Relaxed structures: amorphous SiO2/HfO2 with an oxide layer of 50% C and 50% Cs

Each slab has the added oxide between SiO2 below and HfO2 above. Learned potentials melted, quenched and relaxed it. DFT then relaxed only its middle, for up to 12 steps.

A slab (C4Cs4Hf24O106Si24), relaxed in r2SCAN:
162
Lattice="10.5 0 0 0 10.5 0 0 0 30" pbc="T T F"
O 3.696 0.195 5.073
O 1.957 2.213 5.111
O 0.95 10.071 5.16
O 6.264 9.827 5.273
O 7.103 7.134 5.447
Si 2.177 0.62 5.533
O 6.562 4.452 5.541
O 9.173 5.46 5.537
O 8.821 9.131 5.456
O 1.336 4.87 5.627
O 0.394 7.495 5.788
Si 5.102 0.3 5.93
O 3.919 3.954 5.886
Si 7.304 8.705 5.901
Si 10.387 9.056 5.944
O 5.554 1.892 6.049
Si 2.313 3.588 5.977
Si 7.601 5.665 5.984
Si 0.138 5.901 6.138
Si 5.445 3.518 6.343
O 2.238 0.575 7.142
O 4.855 10.169 7.414
O 2.057 3.175 7.525
O 6.982 8.707 7.515
O 10.259 9.547 7.487
O 7.612 5.646 7.606
O 0.058 5.784 7.752
O 5.776 3.847 7.933
Si 1.889 1.726 8.209
O 4.657 7.613 8.319
Si 5.565 8.991 8.279
O 2.932 5.499 8.48
O 0.335 1.472 8.605
Si 6.919 4.729 8.737
Si 1.319 5.897 8.778
Si 10.296 10.442 8.815
O 1.816 7.478 8.972
Si 3.395 6.972 9.068
O 8.827 0.263 9.519
O 8.067 3.898 9.523
O 2.735 1.611 9.607
O 6.138 5.617 9.849
O 5.825 9.397 9.796
O 0.561 9.582 9.945
O 0.792 5.074 10.02
O 3.808 7.101 10.629
Si 8.535 0.59 11.089
Si 8.45 3.679 11.096
Si 2.575 1.61 11.252
Si 6.241 9.06 11.313
O 8.042 2.11 11.406
Si 6.419 5.946 11.41
Si 1.065 4.443 11.502
O 6.794 7.529 11.533
Si 0.643 9.789 11.547
O 9.93 3.845 11.616
O 2.749 4.862 11.607
O 1.594 2.821 11.682
O 7.447 10.06 11.681
O 1.927 0.208 11.788
O 7.496 4.807 11.901
Si 3.582 6.164 11.925
O 9.852 0.202 11.988
O 4.026 1.486 12.013
O 5.026 9.452 12.292
O 5.108 5.755 12.374
O 0.667 8.39 12.368
O 0.652 5.656 12.661
Si 4.628 0.355 13.073
O 2.834 7.026 13.09
Si 1.185 7.082 13.222
O 5.748 0.903 14.018
O 3.392 10.168 14.027
Cs 5.806 3.625 14.351
Cs 0.217 3.301 14.593
C 2.596 0.378 14.804
O 2.553 1.606 14.771
O 0.797 7.243 14.782
Cs 8.159 9.884 14.816
O 1.885 10.132 15.61
Cs 3.869 7.464 15.774
O 9.108 5.865 16.381
O 6.611 7.618 16.39
C 4.895 0.849 16.691
O 4.759 2.006 16.706
Hf 0.236 6.878 16.685
O 5.01 10.2 16.729
O 10.143 1.151 16.896
O 1.458 5.313 17.03
O 9.034 3.079 17.055
O 10.012 8.787 17.15
O 6.39 4.264 17.433
C 7 7.823 17.524
C 9.733 2.128 17.587
Hf 1.223 10.057 17.55
Hf 8.193 4.864 17.806
O 7.373 8.968 18.01
O 2.167 8.392 18.112
O 2.348 0.865 18.396
O 7.162 6.808 18.413
O 6.622 1.657 18.747
Hf 2.32 4.702 18.686
O 10.028 2.248 18.833
O 10.152 6.872 18.762
O 3.488 3.105 18.924
Hf 5.468 3.26 18.899
O 3.488 6.172 19.011
Hf 9.15 8.65 19.08
O 0.168 9.955 19.415
O 8.521 4.973 19.773
Hf 3.032 7.91 19.941
O 1 4.588 20.081
Hf 3.127 1.185 20.202
O 5.847 4.607 20.22
O 3.651 9.809 20.161
O 8.36 10.119 20.302
Hf 6.849 0.881 20.505
Hf 10.055 1.047 20.477
Hf 10.19 5.93 20.52
Hf 6.616 6.337 20.49
O 4.993 1.938 20.805
O 8.48 7.419 20.844
O 5.036 7.477 20.843
O 1.355 1.828 20.946
O 1.326 7.435 20.904
O 8.336 2.106 20.974
O 3.147 0.916 22.581
O 6.652 0.917 22.581
O 10.15 0.916 22.582
O 3.155 6.167 22.581
O 6.656 6.167 22.577
O 10.152 6.166 22.58
O 3.156 3.444 22.781
O 6.657 3.445 22.778
O 10.155 3.444 22.779
O 3.155 8.695 22.775
O 6.653 8.694 22.772
O 10.155 8.694 22.775
Hf 1.404 2.332 23.067
Hf 4.907 2.334 23.065
Hf 8.405 2.332 23.067
Hf 1.405 7.583 23.062
Hf 4.904 7.583 23.061
Hf 8.404 7.582 23.06
Hf 3.156 4.918 24.167
Hf 6.657 4.922 24.165
Hf 10.155 4.918 24.167
Hf 3.153 10.17 24.165
Hf 6.653 10.167 24.164
Hf 10.153 10.169 24.165
O 1.402 0.964 24.539
O 4.901 0.965 24.537
O 8.403 0.965 24.542
O 1.405 6.214 24.535
O 4.907 6.215 24.534
O 8.404 6.218 24.538
O 1.404 3.772 24.595
O 4.908 3.774 24.592
O 8.405 3.775 24.592
O 1.403 9.023 24.587
O 4.904 9.023 24.588
O 8.402 9.024 24.584

A slab (C4Cs4Hf24O106Si24), relaxed in r2SCAN:
162
Lattice="10.5 0 0 0 10.5 0 0 0 31" pbc="T T F"
O 8.274 3.358 5.49
O 6.327 1.685 5.571
O 5.627 4.313 5.805
O 10.084 5.055 5.899
O 4.597 10.316 5.931
O 1.891 0.118 6.03
Si 6.782 3.162 6.061
O 0.167 2.249 6.204
Si 9.652 3.538 6.346
O 9.786 10.264 6.331
O 1.067 7.062 6.352
O 9.02 7.674 6.371
O 7.184 9.766 6.433
Si 5.993 0.391 6.499
O 3.303 5.57 6.646
O 3.271 8.268 6.571
Si 0.534 0.724 6.733
Si 10.114 6.482 6.709
Si 3.222 9.884 6.651
Si 8.67 9.215 6.862
Si 4.653 4.762 7.071
Si 2.508 6.942 7.063
O 6.888 3.154 7.69
O 4.352 3.371 7.907
O 9.363 3.619 7.929
O 5.704 0.952 8.023
O 5.41 5.811 8.037
O 3.261 10.345 8.203
O 9.987 6.098 8.301
O 0.81 0.624 8.363
Si 5.638 2.513 8.496
O 8.748 9.251 8.483
O 2.224 7.022 8.656
Si 9.175 4.836 8.968
O 6.569 7.898 8.981
O 7.698 5.417 9.232
Si 6.348 6.304 9.236
Si 2.168 0.381 9.253
Si 7.678 8.872 9.617
O 2.65 1.768 9.944
O 5.806 2.757 10.071
O 9.975 4.284 10.268
Si 2.062 6.961 10.278
O 7.114 10.242 10.292
O 1.989 9.806 10.427
O 1.987 5.331 10.633
O 5.572 6.097 10.631
O 8.311 7.997 10.824
O 0.644 7.431 11.028
O 3.212 7.838 10.982
Si 0.748 4.474 11.273
O 4.723 9.969 11.307
Si 2.62 2.016 11.563
Si 5.538 2.804 11.671
Si 3.167 9.465 11.656
Si 6.231 10.355 11.672
O 1.323 3.026 11.797
Cs 9.91 0.503 11.932
O 3.963 2.805 11.988
O 6.289 1.421 12.211
Si 5.661 5.821 12.218
O 2.553 0.61 12.345
O 6.045 4.204 12.354
Si 7.938 7.911 12.403
O 0.066 5.301 12.506
Si 0.305 6.919 12.555
O 7.093 9.331 12.69
O 6.966 6.668 12.779
O 4.328 6.275 13.008
O 9.44 7.731 13.052
O 3.314 8.89 13.204
O 1.615 7.047 13.492
Si 3.252 7.351 13.786
O 8.661 2.533 14.065
C 7.613 2.569 14.565
O 6.557 2.61 15.046
O 3.509 7.255 15.326
O 8.172 10.317 15.409
C 7.086 9.964 15.634
O 9.145 6.549 15.829
O 5.985 9.656 15.825
Cs 6.113 5.786 16.055
Cs 2.162 9.893 16.08
Cs 1.399 5.357 16.219
C 9.162 7.401 16.736
O 10.255 2.89 17.124
O 10.32 7.849 17.204
O 8.019 7.865 17.217
O 8.052 3.353 17.445
C 9.294 3.472 17.694
O 9.644 4.169 18.773
O 2.215 1.333 18.913
O 5.568 1.329 18.933
O 5.63 6.599 18.94
O 2.233 3.826 19.044
O 5.549 3.823 19.038
O 2.178 6.607 18.96
O 2.213 9.081 18.973
O 5.6 9.065 19.018
O 9.127 1.637 19.213
O 9.147 6.672 19.166
O 9.163 9.217 19.193
Hf 7.206 2.479 19.316
Hf 0.374 7.834 19.303
Hf 7.431 7.852 19.296
Hf 0.553 2.506 19.355
Hf 3.91 7.762 19.398
Hf 3.892 2.522 19.468
Hf 2.153 5.226 20.526
Hf 5.667 5.233 20.507
Hf 2.163 10.396 20.517
Hf 5.631 10.394 20.525
Hf 9.136 0.065 20.592
Hf 9.173 5.281 20.589
O 0.489 1.068 20.78
O 3.892 1.061 20.844
O 7.293 1.075 20.788
O 7.494 3.805 20.845
O 0.443 6.34 20.801
O 3.916 6.325 20.815
O 7.372 6.341 20.792
O 0.395 3.786 20.968
O 3.907 3.795 21.035
O 0.484 9.049 20.993
O 3.895 9.017 20.998
O 7.352 9.062 20.997
O 2.163 4.94 22.672
O 5.664 4.944 22.673
O 9.155 4.944 22.674
O 2.163 10.189 22.667
O 5.664 10.193 22.669
O 9.154 10.193 22.668
O 2.166 2.414 22.863
O 5.668 2.416 22.868
O 9.165 2.417 22.866
O 2.165 7.663 22.865
O 5.665 7.665 22.869
O 9.164 7.666 22.866
Hf 0.416 3.529 23.154
Hf 3.916 3.529 23.154
Hf 7.415 3.534 23.157
Hf 0.416 8.777 23.15
Hf 3.917 8.778 23.151
Hf 7.415 8.783 23.154
Hf 2.166 0.941 24.25
Hf 5.666 0.943 24.254
Hf 9.164 0.944 24.253
Hf 2.166 6.192 24.255
Hf 5.666 6.193 24.258
Hf 9.164 6.194 24.258
O 0.414 4.898 24.625
O 3.915 4.898 24.628
O 7.413 4.9 24.636
O 0.413 10.148 24.62
O 3.915 10.147 24.622
O 7.414 10.149 24.63
O 0.417 2.089 24.679
O 3.915 2.088 24.68
O 7.417 2.091 24.681
O 0.416 7.34 24.68
O 3.915 7.34 24.682
O 7.417 7.342 24.683

A slab (C4Cs4Hf24O106Si24), relaxed in r2SCAN:
162
Lattice="10.5 0 0 0 10.5 0 0 0 31" pbc="T T F"
O 10.432 10.447 5.327
O 2.629 0.649 5.428
O 0.204 5.222 5.426
O 2.8 4.302 5.545
O 7.85 9.579 5.451
O 0.784 2.546 5.606
O 8.093 5.905 5.616
O 5.471 4.987 5.657
O 6.049 7.687 5.81
O 9.876 7.841 5.779
O 5.212 10.276 5.824
Si 1.084 0.961 5.909
Si 1.238 4.073 6.007
Si 9.383 9.387 6.02
O 4.524 2.376 6.141
Si 6.55 6.152 6.123
Si 9.622 6.257 6.126
Si 4.257 4.004 6.24
Si 6.425 9.243 6.208
Si 4.026 0.804 6.297
O 1.032 0.646 7.497
O 1.184 4.244 7.619
O 9.28 9.691 7.626
O 6.723 6.075 7.718
O 9.85 6.064 7.745
O 3.598 0.367 7.83
O 4.113 4.438 7.798
O 6.734 9.429 7.811
Si 2.177 0.593 8.619
Si 0.467 5.274 8.639
Si 8.024 10.09 8.574
O 7.815 1.216 8.665
O 5.628 2.714 8.944
O 2.208 2.082 9.216
Si 4.728 4.037 9.223
Si 6.405 6.42 9.224
O 1.499 6.29 9.363
O 5.384 7.655 9.454
Si 6.92 2.1 9.685
O 10.356 4.355 9.845
O 1.777 10.112 9.848
O 5.682 5.137 9.871
O 7.736 6.633 10.116
O 8.259 9.534 10.082
O 3.577 3.899 10.347
O 7.747 3.276 10.447
Si 2.712 2.585 10.645
O 6.367 1.09 10.814
Si 1.872 6.638 10.931
O 3.473 6.8 11.025
Si 4.754 7.77 10.958
O 4.417 9.332 11.182
O 3.69 1.497 11.286
O 1.177 8.036 11.269
Si 1.283 9.617 11.335
Si 0.361 4.131 11.377
O 1.434 2.914 11.572
Si 8.725 9.462 11.642
Si 7.467 6.764 11.72
O 1.149 5.476 11.818
O 10.257 10.035 11.753
Si 3.928 0.096 12.046
Si 7.982 3.704 12.006
O 5.95 7.308 11.973
O 8.527 7.924 12.198
O 9.591 3.694 12.285
Si 6.633 1.035 12.403
O 7.584 5.258 12.356
O 2.362 10.21 12.449
O 7.806 10.422 12.601
O 7.183 2.529 12.857
O 5.196 0.511 13.045
O 2.603 7.36 13.528
C 2.793 6.785 14.6
Cs 2.182 2.62 15.044
O 2.09 5.748 15.028
O 4.778 3.895 15.417
O 3.653 7.223 15.511
Cs 1.162 9.422 15.629
O 9.618 2.147 16.066
Cs 9.609 5.245 16.26
C 5.398 4.299 16.395
Cs 6.637 0.938 16.573
O 6.641 3.995 16.692
O 3.767 10.386 16.866
Hf 2.865 6.027 17.039
C 9.841 1.79 17.245
O 4.863 5.092 17.332
O 1.922 4.326 17.386
O 0.459 1.165 17.535
O 1.35 7.244 17.521
C 4.081 9.812 17.921
O 7.331 6.739 18.095
O 5.211 9.189 18.08
O 8.964 1.992 18.194
Hf 6.788 4.877 18.649
O 3.215 9.844 18.953
O 3.06 6.103 19.134
O 7.991 9.46 19.078
O 3.161 2.36 19.336
Hf 2.031 4.048 19.345
O 8.601 4.587 19.444
Hf 6.612 8.051 19.359
O 0.524 9.423 19.384
Hf 1.307 0.872 19.475
Hf 1.175 7.494 19.5
O 0.539 2.812 19.712
O 6.221 3.168 19.693
O 5.806 5.872 20.026
O 0.698 5.471 20.061
Hf 8.912 2.409 20.319
O 4.863 8.124 20.429
O 9.871 7.529 20.489
O 5.063 0.756 20.592
O 10.126 0.801 20.633
Hf 9.165 9.487 20.595
Hf 4.681 2.614 20.716
Hf 4.109 6.317 20.935
Hf 9.46 5.545 21.029
Hf 3.925 9.761 20.993
O 3.32 4.308 21.117
O 2.434 7.801 21.084
O 2.286 0.592 21.191
O 7.774 0.978 21.246
O 7.536 8.027 21.287
O 9.169 3.729 21.781
O 5.468 9.661 22.555
O 0.436 5.993 22.688
O 5.503 6.356 22.656
O 0.408 9.388 22.756
O 2.94 9.546 22.828
O 0.627 2.453 22.915
O 5.752 2.58 22.886
O 3.018 6.084 22.888
O 2.957 2.428 22.974
Hf 6.944 0.741 23.121
Hf 2.117 4.292 23.115
Hf 1.911 7.746 23.134
Hf 1.829 0.742 23.198
O 8.212 5.785 23.178
Hf 7.153 7.611 23.305
O 8.188 9.636 23.349
O 8.263 2.152 23.773
Hf 4.427 9.519 24.243
Hf 7.064 4.09 24.264
Hf 9.791 5.97 24.362
Hf 4.547 6.22 24.397
Hf 9.849 9.312 24.399
Hf 4.479 2.333 24.495
Hf 10.024 2.633 24.494
O 0.788 4.296 24.641
O 3.703 4.297 24.566
O 5.722 0.556 24.691
O 0.597 7.722 24.703
O 3.284 7.837 24.732
O 5.776 8.049 24.679
O 0.196 0.707 24.847
O 3.173 0.679 24.804
O 8.657 7.662 24.822
O 8.875 4.242 25.203
O 6.235 5.575 25.183
O 6.005 3.023 25.503

A slab (C4Cs4Hf24O106Si24), relaxed in r2SCAN:
162
Lattice="10.5 0 0 0 10.5 0 0 0 30" pbc="T T F"
O 8.019 7.15 5.13
O 6.321 9.27 5.236
O 5.318 6.712 5.382
O 4.869 4.063 5.523
O 8.17 0.663 5.586
Si 6.573 7.713 5.708
O 5.598 1.404 5.758
O 0.346 6.641 5.778
O 3.066 2.214 5.936
Si 6.651 0.181 6.022
O 2.818 5.676 6.029
Si 4.449 5.534 6.123
O 0.367 1.914 6.174
Si 9.285 6.987 6.169
Si 4.62 2.615 6.255
O 8.524 3.012 6.355
Si 9.27 1.555 6.451
O 1.88 10.378 6.501
Si 1.857 1.486 6.733
Si 1.638 6.504 6.779
O 9.398 8.479 6.821
O 8.886 5.684 7.051
O 2.342 7.92 7.099
O 6.735 7.722 7.328
Si 8.494 4.187 7.468
O 6.513 10.289 7.621
O 4.791 5.529 7.718
Si 1.972 9.331 7.734
O 9.37 0.597 7.774
O 4.869 2.918 7.857
Si 9.541 9.507 8.077
O 7.057 4.287 8.168
O 1.124 5.967 8.246
O 2.27 1.735 8.321
Si 6.81 8.898 8.438
O 9.59 3.572 8.495
Si 5.484 4.293 8.512
O 0.569 9.319 8.57
O 3.149 9.835 8.726
O 8.331 9.042 9.067
Si 3.201 0.831 9.38
O 5.706 8.712 9.613
Si 1.506 6.023 9.82
O 4.69 0.61 10.024
Si 10.031 3.597 10.088
O 5.213 4.317 10.076
O 3.081 5.864 10.176
O 0.714 4.697 10.356
O 1.135 7.501 10.422
O 10.395 2.049 10.541
O 2.436 1.242 10.711
Si 4.884 9.587 10.786
O 8.816 4.195 11.038
Si 4.056 4.919 11.052
O 3.329 8.942 11.188
Si 1.036 1.236 11.454
Si 1.779 8.584 11.516
O 3.2 3.716 11.643
O 7.494 6.589 11.721
O 0.883 10.041 11.682
O 5.692 9.736 12.112
Si 8.548 5.354 12.153
O 4.919 5.699 12.187
Cs 5.987 2.119 12.417
O 1.204 2.234 12.719
O 9.915 5.998 12.715
Si 6.354 6.069 12.827
O 1.568 7.633 12.872
Cs 8.503 9.329 12.956
Si 2.403 3.359 13.064
O 7.389 4.807 13.233
O 1.701 4.869 13.367
Si 0.871 6.242 13.445
O 3.438 2.765 14.05
O 5.915 6.899 14.154
O 7.502 0.991 14.672
O 0.467 6.593 14.983
Cs 4.513 10.021 15.077
O 7.838 7.467 15.176
C 6.683 7.14 15.33
Cs 5.01 4.151 15.799
C 7.579 1.327 15.882
C 0.713 7.207 16.124
O 8.738 1.524 16.442
O 5.979 6.999 16.362
O 6.447 1.487 16.547
O 1.903 7.396 16.513
O 1.902 4.548 16.641
O 2.006 2.321 16.736
O 10.188 7.574 16.777
C 1.446 3.467 17.007
O 0.376 3.382 17.84
O 4.197 0.294 18.283
O 4.323 2.804 18.338
O 4.263 5.55 18.318
O 7.692 5.596 18.322
O 4.26 8.064 18.288
O 7.652 8.115 18.341
O 0.712 0.595 18.404
O 7.655 2.898 18.397
O 7.741 0.362 18.501
Hf 9.337 1.696 18.468
Hf 2.623 6.784 18.496
Hf 2.637 1.587 18.561
O 0.683 6.015 18.577
Hf 5.979 6.945 18.607
Hf 9.283 6.867 18.556
Hf 6.034 1.662 18.656
O 2.214 8.431 19.629
O 2.32 3.168 19.811
Hf 0.657 4.418 19.843
O 9.663 8.442 19.768
Hf 4.204 9.468 19.809
Hf 4.236 4.226 19.855
Hf 7.696 4.261 19.875
Hf 7.722 9.484 19.873
Hf 0.689 9.768 19.921
O 9.558 3.163 19.965
O 5.938 8.367 20.117
O 5.963 3.121 20.188
O 2.516 0.404 20.327
O 5.903 0.37 20.295
O 9.449 0.448 20.333
O 2.547 5.675 20.295
O 5.954 5.663 20.289
O 9.37 5.699 20.323
O 0.705 4.517 21.985
O 4.2 4.519 21.988
O 7.709 4.521 21.988
O 0.7 9.768 21.98
O 4.21 9.77 21.981
O 7.704 9.771 21.981
O 0.708 1.797 22.169
O 4.203 1.798 22.174
O 7.706 1.797 22.174
O 0.706 7.043 22.178
O 4.205 7.045 22.176
O 7.703 7.046 22.176
Hf 2.455 0.679 22.459
Hf 5.954 0.68 22.462
Hf 9.456 0.678 22.461
Hf 2.454 5.926 22.471
Hf 5.953 5.929 22.468
Hf 9.454 5.927 22.471
Hf 0.707 3.261 23.567
Hf 4.204 3.262 23.569
Hf 7.708 3.262 23.567
Hf 0.705 8.512 23.565
Hf 4.206 8.514 23.565
Hf 7.704 8.517 23.566
O 2.45 4.553 23.944
O 5.955 4.556 23.939
O 9.459 4.555 23.945
O 2.452 9.803 23.927
O 5.957 9.809 23.937
O 9.454 9.807 23.936
O 2.454 2.109 23.994
O 5.954 2.115 23.99
O 9.458 2.112 23.987
O 2.457 7.363 23.997
O 5.953 7.366 23.994
O 9.453 7.365 23.993

A slab (C4Cs4Hf24O106Si24), relaxed in r2SCAN:
162
Lattice="10.5 0 0 0 10.5 0 0 0 31" pbc="T T F"
O 5.676 0.878 5.411
O 5.989 3.707 5.543
O 4.788 8.552 5.627
O 7.83 5.786 5.819
O 5.156 6.067 6.174
Si 5.198 10.013 6.23
Si 5.959 2.256 6.293
Si 6.423 5.077 6.319
O -0.001 6.681 6.266
O 2.629 6.923 6.306
Si 4.192 7.309 6.533
O 2.158 2.069 6.688
O 1.403 4.589 6.683
Si 8.938 6.659 6.673
O 8.448 8.192 6.666
O 8.978 0.225 6.901
O 7.445 2.252 6.917
O 3.774 10.405 6.899
Si 1.363 6.176 7.006
O 10.113 2.678 7.209
O 6.44 9.789 7.251
O 4.737 2.256 7.393
Si 1.163 3.161 7.369
Si 3.377 1.341 7.483
Si 8.837 1.728 7.514
Si 8.029 9.513 7.459
O 6.666 4.734 7.913
O 4.245 7.67 8.131
O 8.926 6.031 8.184
O 1.363 6.406 8.634
O 6.693 7.176 8.754
O 1.645 3.34 8.925
Si 7.486 5.762 8.867
O 2.813 1.052 8.98
O 8.643 1.626 9.121
O 8.263 9.516 9.069
Si 5.213 7.354 9.371
Si 2.576 2.409 9.907
O 4.943 5.836 9.993
Si 8.268 0.331 10.053
O 3.997 3.244 10.13
Si 1.411 6.224 10.194
O 7.859 5.514 10.457
O 10.463 5.68 10.591
O 4.951 8.357 10.597
O 1.706 7.713 10.743
O 6.858 0.75 10.793
Si 4.071 4.729 10.794
O 2.554 5.272 10.813
O 4.19 0.332 11.187
O 9.314 10.456 11.207
O 1.881 2.212 11.32
Si 9.119 6.176 11.309
O 8.976 7.787 11.448
Si 4.342 9.29 11.772
Si 5.65 0.737 11.861
O 4.703 4.54 12.312
Si 1.654 8.021 12.322
Si 9.405 9.192 12.278
O 0.518 9.094 12.617
O 3.162 8.62 12.653
O 5.613 9.8 12.725
O 5.624 2.076 12.768
O 9.305 5.591 12.828
Si 1.632 2.564 12.921
O 0.968 4.08 12.933
O 1.332 6.678 13.175
Si 4.666 3.277 13.381
O 0.83 1.452 13.643
Cs 8.746 2.441 13.647
O 3.159 2.802 13.583
Si 0.291 5.405 13.627
O 8.57 9.449 13.579
Cs 6.825 7.32 14.029
O 5.225 3.8 14.826
O 0.122 5.391 15.175
Cs 0.326 9.95 15.396
Cs 2.912 5.414 15.74
O 6.661 2.298 15.818
C 5.833 3.123 16.076
O 0.223 2.261 16.282
O 6.822 6.943 16.862
C 0.13 3.214 17.066
O 5.33 3.644 17.13
O 9.462 3.675 17.54
O 1.258 3.81 17.585
O 2.566 9.651 17.56
O 4.824 9.335 17.686
C 7.31 7.441 17.831
O 8.473 8.016 17.96
C 3.735 9.829 18.014
O 6.62 7.453 19.032
O 7.077 2.366 19.204
O 3.574 2.553 19.286
O 7.141 4.892 19.332
O 3.662 5.059 19.298
O 0.054 10.359 19.337
O 3.772 10.425 19.262
O 0.182 2.502 19.446
Hf 5.397 3.625 19.369
Hf 8.86 3.627 19.377
Hf 1.82 3.778 19.454
O 0.023 5.021 19.524
Hf 1.801 9.285 19.531
O 7.164 9.997 19.616
Hf 9.029 9.075 19.77
O 3.344 7.97 19.918
Hf 5.386 8.949 19.879
O 0.477 7.902 19.954
Hf 7.119 1.161 20.855
Hf 0.101 1.252 20.939
Hf 3.614 1.358 20.927
Hf 3.738 6.229 20.891
Hf 7.072 6.199 20.858
O 8.676 7.479 20.9
O 5.389 2.329 21.048
Hf 10.421 6.239 20.979
O 8.819 2.276 21.054
O 1.9 2.406 21.215
O 5.474 7.475 21.205
O 5.363 4.937 21.286
O 1.881 5.339 21.329
O 1.932 10.27 21.282
O 8.785 4.995 21.418
O 5.271 10.301 21.392
O 8.96 10.269 21.423
O 0.109 0.958 23.055
O 3.616 0.953 23.054
O 7.116 0.956 23.055
O 0.108 6.207 23.054
O 3.617 6.203 23.053
O 7.115 6.206 23.053
O 3.621 3.677 23.245
O 3.622 8.927 23.246
O 0.12 3.681 23.251
O 7.121 3.679 23.251
O 0.119 8.931 23.251
O 7.122 8.93 23.251
Hf 1.871 4.793 23.537
Hf 5.371 4.794 23.538
Hf 8.869 4.797 23.54
Hf 1.871 10.043 23.538
Hf 5.372 10.044 23.539
Hf 8.87 10.047 23.542
Hf 0.12 2.211 24.64
Hf 3.621 2.208 24.638
Hf 7.121 2.209 24.64
Hf 0.12 7.46 24.639
Hf 3.621 7.457 24.636
Hf 7.121 7.457 24.639
O 1.867 0.914 25.008
O 5.371 0.914 25.01
O 8.866 0.917 25.015
O 1.867 6.164 25.006
O 5.37 6.163 25.009
O 8.866 6.167 25.012
O 1.873 3.355 25.064
O 5.369 3.356 25.065
O 8.872 3.359 25.066
O 1.873 8.605 25.063
O 5.37 8.605 25.065
O 8.872 8.608 25.067

A slab (C4Cs4Hf24O106Si24), relaxed in r2SCAN:
162
Lattice="10.5 0 0 0 10.5 0 0 0 30" pbc="T T F"
O 1.223 1.496 5.144
O 0.797 4.043 5.137
O 8.543 4.627 5.113
O 10.306 6.548 5.135
O 3.434 2.932 5.428
O 5.775 4.204 5.374
O 0.224 9.252 5.473
Si 10.056 5 5.617
Si 1.808 2.898 5.753
Si 1.114 0.074 5.925
Si 7.151 4.893 5.937
O 6.842 6.506 5.969
O 2.092 7.518 5.965
Si 0.482 7.724 6.017
O 2.669 10.062 5.979
Si 4.738 3.371 6.331
O 4.549 8.046 6.275
Si 3.081 8.616 6.613
Si 5.918 7.465 6.906
O 5.706 2.26 7.101
O 10.038 4.964 7.248
O 0.391 0.531 7.293
O 1.788 3.089 7.391
O 7.397 4.171 7.384
O 6.677 8.809 7.388
O 8.363 1.619 7.478
O 4.088 4.281 7.527
O 0.072 7.45 7.593
Si 7.131 2.637 7.868
Si 9.507 0.617 8.101
O 5.611 6.534 8.198
O 2.691 8.867 8.178
O 8.942 9.605 8.206
Si 2.647 4.184 8.263
O 1.87 5.605 8.252
Si 0.286 5.98 8.273
Si 7.537 9.067 8.733
O 9.956 1.089 9.543
O 6.977 2.586 9.471
O 7.58 7.659 9.528
O 4.378 10.231 9.512
Si 6.357 6.596 9.62
Si 2.907 9.539 9.649
O 2.831 3.779 9.802
O 10.218 5.798 9.777
O 6.898 10.13 9.77
O 7.02 5.276 10.238
O 1.991 0.182 10.333
O 5.189 6.989 10.629
Si 5.534 10.35 10.612
O 9.797 3.32 10.693
O 2.986 8.322 10.74
Si 9.753 1.727 10.975
Si 6.972 2.174 11.025
Si 10.2 4.83 11.083
O 9.683 8.906 11.195
O 5.662 1.286 11.335
Si 2.597 3.878 11.404
O 8.275 1.346 11.513
Si 4.318 7.952 11.56
O 1.2 4.719 11.719
Si 7.342 4.997 11.799
O 5.253 9.274 11.799
Si 1.913 0.828 11.885
O 2.551 2.357 11.909
O 6.976 3.44 12.014
O 0.293 1.18 12.056
O 3.852 4.66 12.086
O 8.939 5.318 12.05
C 9.455 9.015 12.327
O 6.301 5.704 12.825
O 4.107 7.155 12.951
O 2.448 10.43 13.041
Si 4.665 5.608 13.136
O 1.157 7.498 13.085
O 9.217 9.117 13.462
C 1.492 7.984 14.084
O 4.437 5.125 14.63
Cs 4.798 9.872 14.867
Cs 7.236 3.018 15.01
O 1.788 8.409 15.135
Cs 0.52 0.821 15.584
O 7.8 0.347 15.667
O 0.937 3.978 15.841
C 2.047 4.417 16.238
O 2.184 5.742 16.24
O 5.779 7.136 16.331
O 8.825 4.99 16.462
Hf 4.479 5.724 16.568
O 9.277 7.436 16.729
O 2.979 3.739 16.792
C 7.656 10.482 16.852
Hf 0.055 5.737 17.005
O 5.991 4.596 17.051
Hf 7.496 6.391 17.125
O 6.493 10.211 17.338
O 8.701 10.388 17.646
O 0.618 7.171 18.369
Hf 9.648 8.651 18.358
O 0.752 9.833 18.375
O 4.089 0.081 18.636
O 4.071 5.46 18.619
O 7.502 7.995 18.569
O 0.633 4.716 18.651
O 4.108 8.107 18.738
O 7.589 5.422 18.873
Hf 2.518 3.893 19.108
Hf 5.907 4.075 19.121
Hf 5.743 9.304 19.085
O 6.298 2.247 19.239
O 2.251 2.056 19.337
Hf 2.47 9.4 19.25
Cs 9.41 2.305 19.907
O 4.226 3.372 20.042
Hf 4.197 1.358 20.243
O 9.485 7.924 20.245
Hf 0.586 6.379 20.302
Hf 4.11 6.726 20.322
Hf 7.687 6.74 20.401
O 2.275 7.728 20.44
O 5.872 7.785 20.515
O 2.315 5.191 20.73
O 5.719 10.454 20.696
O 5.924 5.301 20.796
O 9.383 5.404 20.84
O 2.657 10.472 20.837
O 4.145 1.245 22.446
O 7.65 1.246 22.446
O 0.638 1.249 22.451
O 0.648 6.501 22.46
O 4.154 6.5 22.451
O 7.649 6.499 22.455
O 0.646 3.975 22.649
O 4.149 3.972 22.637
O 7.648 3.971 22.646
O 4.145 9.22 22.645
O 7.648 9.218 22.647
O 0.644 9.221 22.652
Hf 2.399 5.091 22.936
Hf 5.899 5.089 22.934
Hf 9.396 5.09 22.941
Hf 2.394 10.338 22.934
Hf 5.897 10.334 22.928
Hf 9.394 10.338 22.935
Hf 0.644 2.502 24.036
Hf 4.147 2.503 24.028
Hf 7.645 2.498 24.032
Hf 0.646 7.754 24.045
Hf 4.147 7.751 24.038
Hf 7.646 7.751 24.042
O 2.394 1.21 24.402
O 5.897 1.206 24.398
O 9.392 1.207 24.409
O 2.405 6.459 24.41
O 5.897 6.456 24.411
O 9.395 6.458 24.417
O 5.893 3.648 24.458
O 9.394 3.65 24.465
O 2.4 3.651 24.457
O 2.396 8.902 24.466
O 5.896 8.9 24.462
O 9.394 8.902 24.47
